Relaxed crystal structures

Sr2CuO3 (Immm), relaxed in r2SCAN+U+rVV10:
{"group": "Immm", "cell": {"a": 3.482, "b": 3.902, "c": 12.65}, "sites": [["Sr", "4i", 0, 0, 0.3524], ["Cu", "2a", 0, 0, 0], ["O", "2d", 0.5, 0, 0.5], ["O", "4i", 0, 0, 0.1552]]}

Sr2MgTeO6 (I4/m), relaxed in r2SCAN+U+rVV10:
{"group": "I4/m", "cell": {"a": 5.561, "c": 7.961}, "sites": [["Sr", "4d", 0, 0.5, 0.25], ["Mg", "2a", 0, 0, 0], ["Te", "2b", 0, 0, 0.5], ["O", "4e", 0, 0, 0.259], ["O", "8h", 0.226, 0.2916, 0]]}
